Relaxed structures from a DFT study of Si(nPr)Cl3 adsorbed on hydroxylated α-Al2O3(0001), with 15.3 bridging OH per nm²

They can include metastable forms and reference structures, such as a clean host or a free molecule. Learned potentials proposed many of the starting structures, and made any amorphous part.

The free adsorbate (C3Cl3H7Si), relaxed in r2SCAN+rVV10:
14
C3Cl3H7Si
Si 0.042 0.988 -1.863
C -0.051 -0.972 1.872
C 0.271 -0.722 0.404
C -0.312 0.605 -0.092
H -1.13 -1.006 2.035
H 0.356 -0.179 2.502
H 0.37 -1.92 2.212
H 1.355 -0.72 0.26
H -0.119 -1.542 -0.204
H 0.075 1.441 0.502
H -1.401 0.617 0.031
Cl -0.79 2.775 -2.389
Cl 2.055 1.095 -2.187
Cl -0.721 -0.461 -3.082

A slab (Al49C3Cl3H28O84Si), relaxed in r2SCAN+rVV10 with the first 35 atoms held:
168
Lattice="12.5758 0 0 -6.2879 10.891 0 0 0 28" pbc="T T F"
Al 0.001 0 5
Al 8.085 1.556 5
Al 3.594 3.112 5
Al -0.897 4.668 5
Al 7.187 6.224 5
Al 2.696 7.78 5
Al -1.796 9.335 5
O 11.002 0.59 5.137
O 1.299 1.069 5.137
O 3.871 1.453 5.137
O 6.511 2.146 5.137
O 9.383 2.625 5.137
O -0.621 3.009 5.137
O 2.019 3.702 5.137
O 4.892 4.181 5.137
O 7.464 4.565 5.137
O -2.472 5.258 5.137
O 0.401 5.737 5.137
O 2.972 6.121 5.137
O 5.612 6.814 5.137
O -4.091 7.293 5.137
O -1.519 7.677 5.137
O 1.121 8.369 5.137
O 3.994 8.848 5.137
O 6.565 9.233 5.137
O -3.37 9.925 5.137
O -0.498 10.404 5.137
O 2.074 10.789 5.137
Al 5.391 1.038 6.002
Al 0.899 2.594 6.002
Al 8.984 4.149 6.002
Al 4.492 5.705 6.002
Al 0.001 7.261 6.002
Al -4.49 8.817 6.002
Al 3.594 10.373 6.002
Al 2.696 0.519 6.281
Al 10.78 2.075 6.281
Al 6.288 3.631 6.281
Al 1.797 5.187 6.281
Al -2.694 6.743 6.281
Al 5.39 8.299 6.281
Al 0.899 9.854 6.281
O 4.275 0.066 7.281
O 6.789 0.559 7.278
O 9.598 0.934 7.279
O -0.216 1.621 7.28
O 2.298 2.115 7.278
O 5.107 2.489 7.279
O 7.868 3.178 7.281
O 10.381 3.672 7.28
O 0.615 4.044 7.278
O 3.377 4.733 7.28
O 5.891 5.227 7.278
O 8.7 5.601 7.28
O -1.116 6.288 7.281
O 1.398 6.782 7.277
O 4.207 7.156 7.279
O 6.97 7.845 7.28
O -3.093 8.338 7.278
O -0.284 8.712 7.278
O 2.479 9.401 7.279
O 4.992 9.894 7.278
O -4.775 10.268 7.279
Al 7.187 6.223 8.149
Al 8.085 1.554 8.151
Al 3.595 3.11 8.152
Al -0.896 4.666 8.15
Al 2.695 7.778 8.15
Al -1.795 9.334 8.152
Al -6.286 10.889 8.151
Al 5.387 1.038 8.612
Al 0.898 2.593 8.611
Al 8.98 4.15 8.611
Al 4.487 5.706 8.611
Al -0.003 7.262 8.612
Al -4.493 8.818 8.612
Al 3.59 10.372 8.611
O 8.359 0.121 9.462
O 11.187 0.477 9.466
O 1.112 0.964 9.468
O 3.869 1.677 9.464
O 6.694 2.034 9.469
O 9.196 2.521 9.466
O -0.624 3.231 9.46
O 2.203 3.59 9.467
O 4.705 4.077 9.466
O 7.463 4.789 9.467
O -2.294 5.144 9.479
O 0.211 5.63 9.463
O 2.969 6.344 9.462
O 5.795 6.702 9.466
O 8.299 7.189 9.468
O -1.523 7.898 9.464
O 1.307 8.26 9.461
O 3.807 8.744 9.466
O 6.563 9.455 9.464
O -3.186 9.813 9.469
O -0.685 10.299 9.465
Al 2.698 0.518 10.389
Al 10.78 2.071 10.377
Al 6.286 3.629 10.387
Al 1.797 5.185 10.39
Al -2.693 6.742 10.393
Al 5.389 8.297 10.388
Al 0.9 9.853 10.386
Al 12.555 0.019 10.723
Al 8.064 1.575 10.723
Al 3.569 3.134 10.723
Al -0.916 4.683 10.72
Al 7.161 6.243 10.715
Al 2.671 7.799 10.72
Al -1.817 9.356 10.724
O 6.938 0.447 11.608
O 9.609 1.097 11.559
O -0.421 1.543 11.63
O 2.445 1.999 11.609
H 0.336 2.154 11.645
O 5.111 2.657 11.57
O 7.664 3.101 11.627
O -2.036 3.549 11.617
H 8.412 3.723 11.645
O 0.621 4.207 11.564
O 3.166 4.654 11.629
O 6.038 5.112 11.608
O 8.695 5.781 11.595
O -1.315 6.204 11.633
O 1.534 6.673 11.59
H -0.559 6.819 11.641
O 4.212 7.322 11.566
O 6.764 7.765 11.628
O -2.935 8.221 11.617
H 7.512 8.386 11.644
O -0.272 8.879 11.553
O 2.272 9.32 11.627
O 5.141 9.779 11.612
H 3.025 9.934 11.648
O -4.768 10.432 11.568
O -2.22 10.876 11.63
H 4.823 0.598 11.655
H 3.913 5.274 11.656
H 7.316 0.156 12.442
H 2.835 1.718 12.441
H -1.6 3.21 12.403
H 6.437 4.829 12.434
H -2.528 7.961 12.448
H 5.535 9.491 12.439
H 9.786 1.323 12.471
H 5.273 2.921 12.475
H 0.792 4.457 12.474
H 8.782 6.171 12.466
H 1.859 6.414 12.455
H 4.373 7.571 12.476
H -0.088 9.067 12.473
H -4.593 10.68 12.475
H -2.256 5.092 13.644
H 8.977 2.809 13.772
H -1.128 3.081 14.475
C -2.189 4.945 14.729
C 9.352 2.637 14.784
Cl 0.995 5.478 14.773
Cl -1.193 8.002 14.758
H 9.545 1.569 14.917
C -1.972 3.463 15.061
H 9.444 5.298 15.167
Si -0.881 6.07 15.365
H 8.55 2.913 15.473
H -1.682 3.344 16.11
Cl -0.862 6.077 17.408

A slab (Al49C3Cl3H28O84Si), relaxed in r2SCAN+rVV10 with the first 35 atoms held:
168
Lattice="12.5758 0 0 -6.2879 10.891 0 0 0 28" pbc="T T F"
Al 0.001 0 5
Al 8.085 1.556 5
Al 3.594 3.112 5
Al -0.897 4.668 5
Al 7.187 6.224 5
Al 2.696 7.78 5
Al -1.796 9.335 5
O 11.002 0.59 5.137
O 1.299 1.069 5.137
O 3.871 1.453 5.137
O 6.511 2.146 5.137
O 9.383 2.625 5.137
O -0.621 3.009 5.137
O 2.019 3.702 5.137
O 4.892 4.181 5.137
O 7.464 4.565 5.137
O -2.472 5.258 5.137
O 0.401 5.737 5.137
O 2.972 6.121 5.137
O 5.612 6.814 5.137
O -4.091 7.293 5.137
O -1.519 7.677 5.137
O 1.121 8.369 5.137
O 3.994 8.848 5.137
O 6.565 9.233 5.137
O -3.37 9.925 5.137
O -0.498 10.404 5.137
O 2.074 10.789 5.137
Al 5.391 1.038 6.002
Al 0.899 2.594 6.002
Al 8.984 4.149 6.002
Al 4.492 5.705 6.002
Al 0.001 7.261 6.002
Al -4.49 8.817 6.002
Al 3.594 10.373 6.002
Al 2.695 0.521 6.281
Al 10.781 2.075 6.281
Al 6.289 3.63 6.281
Al 1.797 5.187 6.282
Al -2.694 6.742 6.281
Al 5.39 8.299 6.282
Al 0.9 9.854 6.281
O 4.274 0.067 7.279
O 6.79 0.558 7.275
O 9.601 0.932 7.278
O -0.216 1.623 7.28
O 2.297 2.117 7.277
O 5.108 2.489 7.277
O 7.871 3.176 7.28
O 10.382 3.672 7.278
O 0.614 4.048 7.279
O 3.378 4.733 7.281
O 5.891 5.226 7.277
O 8.698 5.601 7.281
O -1.117 6.291 7.284
O 1.398 6.782 7.279
O 4.208 7.156 7.28
O 6.971 7.844 7.281
O -3.094 8.339 7.282
O -0.286 8.711 7.28
O 2.481 9.399 7.28
O 4.996 9.893 7.28
O -4.776 10.267 7.281
Al 8.09 1.55 8.149
Al 7.185 6.221 8.148
Al -1.797 9.338 8.146
Al 0.002 0.003 8.157
Al 3.594 3.111 8.153
Al -0.897 4.667 8.154
Al 2.696 7.777 8.152
Al 5.39 1.041 8.608
Al 0.896 2.6 8.613
Al 8.982 4.144 8.611
Al 4.485 5.703 8.612
Al -0.005 7.265 8.613
Al -4.493 8.819 8.609
Al 3.599 10.37 8.613
O 8.367 0.117 9.459
O 11.196 0.467 9.469
O 1.113 0.966 9.46
O 3.872 1.685 9.455
O 6.702 2.028 9.461
O 9.205 2.516 9.466
O -0.623 3.24 9.463
O 2.204 3.599 9.466
O 4.708 4.075 9.467
O 7.459 4.778 9.463
O -2.293 5.148 9.468
O 0.207 5.639 9.471
O 2.969 6.345 9.465
O 5.794 6.694 9.47
O 8.289 7.188 9.474
O -1.534 7.906 9.47
O 1.305 8.258 9.465
O 3.812 8.741 9.47
O 6.572 9.441 9.475
O -3.191 9.823 9.474
O -0.68 10.298 9.455
Al 2.7 0.554 10.389
Al 10.795 2.067 10.385
Al 6.29 3.607 10.388
Al 1.793 5.189 10.392
Al -2.706 6.744 10.377
Al 5.395 8.29 10.393
Al 0.906 9.85 10.388
Al 0.01 0.004 10.735
Al 8.077 1.565 10.72
Al 3.578 3.148 10.729
Al -0.93 4.7 10.729
Al 7.146 6.199 10.716
Al 2.676 7.8 10.723
Al -1.804 9.377 10.707
O 4.089 0.004 11.614
O 6.938 0.44 11.584
H 4.839 0.622 11.637
O 9.618 1.09 11.564
O -0.408 1.543 11.606
O 2.429 2.035 11.576
H 0.35 2.153 11.618
O 5.115 2.639 11.557
O 7.668 3.082 11.629
O -2.043 3.555 11.615
H 8.426 3.689 11.649
O 0.61 4.229 11.572
O 3.168 4.664 11.632
O 6.03 5.077 11.607
O 8.705 5.779 11.558
O -1.349 6.238 11.624
O 1.543 6.675 11.607
H -0.595 6.853 11.649
O 4.215 7.321 11.572
O -3.007 8.291 11.615
O -0.284 8.876 11.558
O 2.273 9.319 11.627
O 5.177 9.765 11.621
O -4.733 10.55 11.636
H 3.915 5.285 11.657
O 6.743 7.699 11.659
H 7.585 8.166 11.694
H 3.016 9.945 11.655
H -4.316 9.693 11.779
H 7.259 0.176 12.449
H 2.694 1.69 12.431
H -1.641 3.265 12.438
H 6.4 4.8 12.447
H 1.92 6.397 12.444
H 9.782 1.334 12.474
H 5.29 2.83 12.478
H 0.79 4.459 12.483
H 8.903 5.948 12.478
H 4.373 7.59 12.476
H -2.639 8.031 12.466
H -0.125 9.098 12.475
H 5.569 9.507 12.459
H 0.576 1.687 13.841
H -3.739 10.85 13.785
H 2.948 2.31 14.523
Cl 5.794 0.995 14.64
Cl -1.44 8.703 14.748
C 2.67 0.19 14.851
C 0.848 1.948 14.866
H 0.623 3.005 15.027
C 2.319 1.657 15.139
H -4.3 10.415 15.395
Si -1.919 10.606 15.365
H 0.211 1.367 15.537
H 2.559 1.903 16.179
Cl -1.751 10.626 17.403

A slab (Al49C3Cl3H28O84Si), relaxed in r2SCAN+rVV10 with the first 35 atoms held:
168
Lattice="12.5758 0 0 -6.2879 10.891 0 0 0 28" pbc="T T F"
Al 0.001 0 5
Al 8.085 1.556 5
Al 3.594 3.112 5
Al -0.897 4.668 5
Al 7.187 6.224 5
Al 2.696 7.78 5
Al -1.796 9.335 5
O 11.002 0.59 5.137
O 1.299 1.069 5.137
O 3.871 1.453 5.137
O 6.511 2.146 5.137
O 9.383 2.625 5.137
O -0.621 3.009 5.137
O 2.019 3.702 5.137
O 4.892 4.181 5.137
O 7.464 4.565 5.137
O -2.472 5.258 5.137
O 0.401 5.737 5.137
O 2.972 6.121 5.137
O 5.612 6.814 5.137
O -4.091 7.293 5.137
O -1.519 7.677 5.137
O 1.121 8.369 5.137
O 3.994 8.848 5.137
O 6.565 9.233 5.137
O -3.37 9.925 5.137
O -0.498 10.404 5.137
O 2.074 10.789 5.137
Al 5.391 1.038 6.002
Al 0.899 2.594 6.002
Al 8.984 4.149 6.002
Al 4.492 5.705 6.002
Al 0.001 7.261 6.002
Al -4.49 8.817 6.002
Al 3.594 10.373 6.002
Al 2.695 0.519 6.281
Al 10.78 2.075 6.281
Al 6.289 3.631 6.281
Al 1.797 5.187 6.281
Al -2.694 6.742 6.281
Al 5.391 8.299 6.281
Al 0.899 9.854 6.28
O 4.276 0.067 7.28
O 6.789 0.56 7.279
O 9.598 0.933 7.279
O -0.216 1.621 7.28
O 2.298 2.115 7.279
O 5.106 2.489 7.28
O 7.867 3.177 7.282
O 10.381 3.671 7.279
O 0.615 4.045 7.279
O 3.377 4.733 7.281
O 5.891 5.227 7.278
O 8.699 5.6 7.279
O -1.114 6.288 7.28
O 1.399 6.782 7.278
O 4.208 7.157 7.28
O 6.97 7.845 7.28
O -3.093 8.338 7.277
O -0.283 8.713 7.279
O 2.479 9.401 7.28
O 4.992 9.895 7.278
O -4.775 10.268 7.278
Al -1.796 9.334 8.149
Al 8.087 1.554 8.15
Al 3.594 3.112 8.151
Al -0.897 4.666 8.152
Al 7.188 6.223 8.151
Al 2.696 7.778 8.151
Al -6.286 10.89 8.152
Al 5.386 1.038 8.61
Al 0.895 2.594 8.612
Al 8.981 4.151 8.612
Al 4.489 5.707 8.612
Al -0.003 7.261 8.612
Al -4.494 8.818 8.612
Al 3.592 10.373 8.611
O 8.36 0.121 9.463
O 11.186 0.478 9.469
O 1.111 0.964 9.464
O 3.871 1.677 9.469
O 6.69 2.032 9.475
O 9.196 2.519 9.466
O -0.623 3.233 9.464
O 2.203 3.591 9.466
O 4.705 4.077 9.467
O 7.461 4.788 9.464
O -2.289 5.146 9.469
O 0.213 5.633 9.467
O 2.97 6.344 9.465
O 5.795 6.701 9.469
O 8.297 7.187 9.464
O -1.523 7.9 9.46
O 1.306 8.257 9.467
O 3.807 8.744 9.468
O 6.562 9.455 9.462
O -3.184 9.816 9.462
O -0.684 10.301 9.466
Al 2.693 0.516 10.389
Al 10.783 2.074 10.388
Al 6.288 3.631 10.385
Al 1.796 5.185 10.388
Al -2.694 6.742 10.39
Al 5.391 8.297 10.387
Al 0.899 9.852 10.383
Al 12.555 0.02 10.725
Al 8.065 1.575 10.72
Al 3.568 3.13 10.721
Al -0.922 4.69 10.724
Al 7.165 6.246 10.722
Al 2.673 7.799 10.723
Al -1.818 9.354 10.718
O 6.949 0.441 11.621
H 4.821 0.607 11.622
O 9.606 1.099 11.566
O -0.423 1.542 11.629
O 2.438 2.001 11.599
O 5.108 2.665 11.588
O 7.666 3.101 11.622
O -2.047 3.555 11.61
H 8.421 3.715 11.639
O 0.62 4.213 11.569
O 3.17 4.652 11.63
O 6.045 5.11 11.617
H 3.919 5.272 11.649
O 8.704 5.768 11.57
O -1.325 6.211 11.629
O 1.548 6.668 11.611
O 4.215 7.321 11.568
O 6.764 7.766 11.627
O -2.953 8.229 11.594
H 7.517 8.381 11.643
O -0.273 8.879 11.556
O 2.275 9.323 11.63
O 5.142 9.778 11.612
H 3.034 9.931 11.645
O -4.765 10.432 11.559
O -2.214 10.876 11.63
H 0.333 2.153 11.65
H -0.575 6.83 11.653
H 7.39 0.111 12.409
H -1.657 3.271 12.439
H 6.465 4.829 12.433
H 1.939 6.385 12.441
H 5.539 9.494 12.439
H 9.78 1.341 12.475
H 2.775 1.726 12.455
H 5.227 3.029 12.465
H 0.786 4.47 12.476
H 8.878 6.03 12.474
H 4.384 7.578 12.474
H -2.6 7.984 12.452
H -0.123 9.097 12.475
H -4.575 10.644 12.473
H 5.491 1.072 13.658
H 7.924 2.056 13.771
H 1.029 10.566 14.534
C 5.603 0.973 14.743
Cl -1.618 8.775 14.729
Cl 2.432 0.374 14.805
C 8.025 1.702 14.8
H 9.056 1.378 14.968
C 7.042 0.575 15.097
H 5.359 1.947 15.187
Si -1.965 10.694 15.361
H 7.838 2.555 15.457
H 7.111 0.296 16.153
Cl -1.95 10.644 17.405

A slab (Al49C3Cl3H28O84Si), relaxed in r2SCAN+rVV10 with the first 35 atoms held:
168
Lattice="12.5758 0 0 -6.2879 10.891 0 0 0 28" pbc="T T F"
Al 0.001 0 5
Al 8.085 1.556 5
Al 3.594 3.112 5
Al -0.897 4.668 5
Al 7.187 6.224 5
Al 2.696 7.78 5
Al -1.796 9.335 5
O 11.002 0.59 5.137
O 1.299 1.069 5.137
O 3.871 1.453 5.137
O 6.511 2.146 5.137
O 9.383 2.625 5.137
O -0.621 3.009 5.137
O 2.019 3.702 5.137
O 4.892 4.181 5.137
O 7.464 4.565 5.137
O -2.472 5.258 5.137
O 0.401 5.737 5.137
O 2.972 6.121 5.137
O 5.612 6.814 5.137
O -4.091 7.293 5.137
O -1.519 7.677 5.137
O 1.121 8.369 5.137
O 3.994 8.848 5.137
O 6.565 9.233 5.137
O -3.37 9.925 5.137
O -0.498 10.404 5.137
O 2.074 10.789 5.137
Al 5.391 1.038 6.002
Al 0.899 2.594 6.002
Al 8.984 4.149 6.002
Al 4.492 5.705 6.002
Al 0.001 7.261 6.002
Al -4.49 8.817 6.002
Al 3.594 10.373 6.002
Al 2.696 0.519 6.281
Al 10.78 2.075 6.281
Al 6.288 3.631 6.281
Al 1.797 5.187 6.281
Al -2.694 6.743 6.281
Al 5.391 8.298 6.281
Al 0.898 9.854 6.281
O 4.276 0.065 7.281
O 6.789 0.559 7.278
O 9.598 0.933 7.28
O -0.218 1.62 7.282
O 2.297 2.114 7.277
O 5.106 2.489 7.278
O 7.868 3.178 7.28
O 10.382 3.671 7.278
O 0.614 4.044 7.278
O 3.378 4.734 7.279
O 5.891 5.227 7.278
O 8.699 5.601 7.279
O -1.115 6.289 7.28
O 1.399 6.783 7.278
O 4.208 7.157 7.279
O 6.97 7.845 7.281
O -3.092 8.338 7.279
O -0.283 8.712 7.279
O 2.479 9.401 7.281
O 4.992 9.895 7.28
O -4.775 10.268 7.279
Al 8.086 1.556 8.148
Al 3.593 3.11 8.15
Al -0.897 4.666 8.151
Al 7.188 6.222 8.151
Al 2.696 7.778 8.151
Al -1.795 9.334 8.152
Al -6.285 10.89 8.151
Al 5.386 1.038 8.612
Al 0.896 2.594 8.612
Al 8.981 4.151 8.612
Al 4.489 5.705 8.611
Al -0.003 7.262 8.612
Al -4.492 8.817 8.612
Al 3.59 10.374 8.611
O 8.361 0.121 9.466
O 11.181 0.475 9.48
O 1.109 0.963 9.465
O 3.868 1.676 9.463
O 6.694 2.036 9.465
O 9.197 2.522 9.466
O -0.625 3.23 9.462
O 2.206 3.592 9.46
O 4.706 4.077 9.466
O 7.462 4.788 9.465
O -2.288 5.146 9.468
O 0.213 5.631 9.464
O 2.971 6.345 9.463
O 5.796 6.7 9.468
O 8.299 7.187 9.467
O -1.52 7.9 9.465
O 1.305 8.258 9.468
O 3.808 8.745 9.467
O 6.562 9.455 9.463
O -3.187 9.813 9.468
O -0.684 10.3 9.466
Al 2.696 0.518 10.391
Al 10.781 2.075 10.391
Al 6.288 3.629 10.388
Al 1.798 5.185 10.385
Al -2.692 6.741 10.389
Al 5.391 8.295 10.38
Al 0.898 9.853 10.389
Al 12.557 0.017 10.722
Al 8.06 1.576 10.713
Al 3.571 3.132 10.72
Al -0.919 4.688 10.722
Al 7.166 6.242 10.723
Al 2.673 7.797 10.722
Al -1.819 9.357 10.724
O 0.627 4.21 11.55
O 6.93 0.448 11.6
O 9.596 1.109 11.586
O -0.417 1.539 11.636
O 2.434 2.006 11.592
H 0.338 2.153 11.643
O 5.111 2.656 11.568
O 7.664 3.095 11.631
O -2.041 3.553 11.613
H 8.412 3.716 11.645
O 3.169 4.652 11.627
O 6.041 5.111 11.611
O 8.707 5.765 11.568
O -1.321 6.207 11.63
O 1.546 6.668 11.606
O 4.216 7.324 11.566
O 6.767 7.766 11.628
O -2.944 8.222 11.61
H 7.525 8.376 11.644
O -0.277 8.882 11.572
O 2.277 9.322 11.624
O 5.155 9.773 11.629
H 3.03 9.937 11.639
O -4.768 10.434 11.567
O -2.222 10.878 11.629
H 4.814 0.607 11.652
H 3.922 5.267 11.652
H -0.566 6.819 11.655
H 7.296 0.19 12.448
H -1.636 3.299 12.447
H 6.433 4.827 12.44
H 1.922 6.375 12.44
H -2.554 7.941 12.441
H 5.604 9.435 12.409
H 9.69 1.49 12.46
H 2.765 1.747 12.455
H 5.268 2.916 12.475
H 0.809 4.394 12.47
H 8.88 6.016 12.475
H 4.378 7.584 12.472
H -0.113 9.145 12.477
H -4.605 10.692 12.475
H 11.201 0.393 13.679
H 2.421 10.428 13.808
H 9.436 1.931 14.467
Cl -0.394 3.556 14.719
C 11.061 0.531 14.758
Cl 1.681 0.939 14.806
C 2.307 10.858 14.807
H 7.585 0.371 14.908
C 9.646 1.04 15.069
H 4.937 10.446 15.233
Si -0.168 1.625 15.37
H 2.41 10.036 15.52
H 9.58 1.368 16.111
Cl -0.173 1.695 17.413
